Relaxed point defects in ZnCd4S5 (R3m)

Each is one defect in a periodic cell, named by the atoms that it adds and removes. Nearby atoms may have rearranged, and its site needn't be the most stable one. Unless it was free, the lattice is the bulk crystal's, which may come from another functional.

Na in place of one Cd atom (Cd27NaS35Zn7, charge +1), relaxed in r2SCAN+rVV10:
70
Lattice="-8.115 -7.0278 0 2.0287 -10.5416 0 0 -2.3426 16.7285" pbc="T T T"
Zn -3.903 -14.446 0.026
Zn -0.146 -7.402 0.039
Zn -2.027 -3.665 0.023
Zn -2.114 -10.836 0.08
Zn -3.917 -7.181 0.055
Zn -0.047 -0.103 0.07
Zn -6.086 -9.887 0.18
S -4.088 -14.127 2.292
S -6.097 -10.605 2.309
S 0.038 -7.102 2.304
S -2.048 -3.571 2.316
S -6.069 -17.671 2.374
S -2.056 -10.632 2.37
S -4.019 -7.131 2.365
Cd -4.071 -11.804 3.245
Cd -4.078 -4.764 3.204
Cd -0.04 -4.758 3.198
Cd -6.079 -15.326 3.262
Cd -0.008 -11.786 3.26
Cd -6.053 -8.265 3.324
Cd -1.979 -8.279 3.26
S -4.085 -11.701 5.747
S 0.002 -4.715 5.712
S -4.024 -4.645 5.709
S -6.076 -15.226 5.774
S 0.02 -11.69 5.771
S -6.091 -8.182 5.822
S -2.052 -8.175 5.762
Cd -3.995 -16.345 6.647
Cd -2.035 -12.85 6.633
Cd -0.028 -9.334 6.649
Cd -0.007 -2.398 6.643
Cd -6.091 -12.882 6.686
Cd -4.053 -9.375 6.692
Cd -2.033 -5.834 6.683
S -2.04 -12.799 9.14
S -3.976 -16.27 9.188
S -6.097 -12.792 9.191
S -4.035 -9.305 9.206
S -0.051 -9.226 9.188
S -2.058 -5.768 9.191
S -0.004 -2.332 9.193
Cd -6.074 -17.474 9.494
Cd -4.067 -13.92 10.144
Cd -6.046 -10.465 10.136
Cd -2.017 -10.504 10.12
Cd -2.093 -3.436 10.114
Cd -4.032 -6.99 10.156
Cd -0.011 -6.877 10.155
S -4.007 -13.927 12.612
S 0.015 -13.826 12.625
S -1.949 -10.392 12.626
S -0.057 -6.919 12.624
S -6.102 -10.375 12.655
S -4.141 -6.92 12.663
Cd -3.998 -11.578 13.428
Cd -0.048 -4.582 13.436
Cd -2.006 -15.084 13.515
Cd -2.061 -8.05 13.537
Cd -0.022 -11.572 13.704
Cd -6.091 -8.098 13.707
S -6.091 -17.026 13.82
Na -6.083 -14.263 14.087
S -6.087 -16.261 15.791
S -4.011 -11.814 16.024
S -0.037 -4.727 16.023
S -2.041 -15.443 16.056
S -1.976 -8.333 16.079
S -0.141 -12.023 16.189
S -5.99 -8.525 16.197

Na in place of one Cd atom (Cd27NaS35Zn7, charge -1), relaxed in r2SCAN+rVV10:
70
Lattice="-8.115 -7.0278 0 2.0287 -10.5416 0 0 -2.3426 16.7285" pbc="T T T"
Zn -6.086 -10.556 0.046
Zn -2.01 -10.535 0.043
Zn -2.024 -3.513 0.037
Zn -4.032 -14.04 0.064
Zn -4.072 -7.022 0.05
Zn -0.019 -7.013 0.066
Zn 0 -0.025 0.059
S -6.095 -17.585 2.326
S -4.032 -14.047 2.329
S -0.011 -7.023 2.332
S -2.022 -3.514 2.346
S -6.069 -10.556 2.354
S -2.027 -10.519 2.351
S -4.08 -7.04 2.358
Cd -4.032 -11.749 3.233
Cd 0.018 -11.7 3.224
Cd -6.135 -8.204 3.232
Cd -2.011 -8.164 3.236
Cd -4.072 -4.679 3.226
Cd 0.006 -4.718 3.226
Na -6.077 -15.226 3.368
S -4.069 -11.714 5.773
S -0.024 -11.715 5.766
S -6.083 -8.193 5.772
S -2.026 -8.209 5.775
S -4.054 -4.707 5.767
S 0.012 -4.674 5.768
S -6.093 -15.229 5.951
Cd -4.057 -16.399 6.724
Cd -6.09 -12.886 6.727
Cd -2.045 -12.905 6.667
Cd -4.059 -9.374 6.673
Cd -0.003 -9.385 6.726
Cd -2.011 -5.863 6.665
Cd -0.008 -2.329 6.663
S -2.038 -12.896 9.2
S -4.057 -9.37 9.207
S -2.016 -5.857 9.199
S -0.002 -2.329 9.197
S -4.035 -16.412 9.258
S -6.085 -12.851 9.26
S -0.031 -9.391 9.259
Cd -6.088 -17.564 10.137
Cd -4.064 -14.061 10.137
Cd -6.092 -10.508 10.15
Cd -4.028 -7.037 10.142
Cd 0.007 -7.036 10.124
Cd -2.025 -3.513 10.108
Cd -2.057 -10.57 10.151
S 0.011 -14.048 12.627
S -0.004 -7.038 12.646
S -6.088 -17.569 12.657
S -4.06 -14.053 12.658
S -2.041 -10.553 12.667
S -6.086 -10.53 12.665
S -4.057 -7.023 12.657
Cd -6.087 -15.229 13.594
Cd -2.015 -15.215 13.571
Cd -4.069 -11.719 13.606
Cd 0 -11.716 13.592
Cd -6.087 -8.19 13.6
Cd -2.033 -8.205 13.583
Cd -0.001 -4.698 13.57
S -6.083 -15.226 16.109
S -2.007 -15.205 16.089
S -4.061 -11.711 16.123
S 0.001 -11.708 16.105
S -6.092 -8.195 16.112
S -2.052 -8.194 16.099
S 0.004 -4.708 16.087
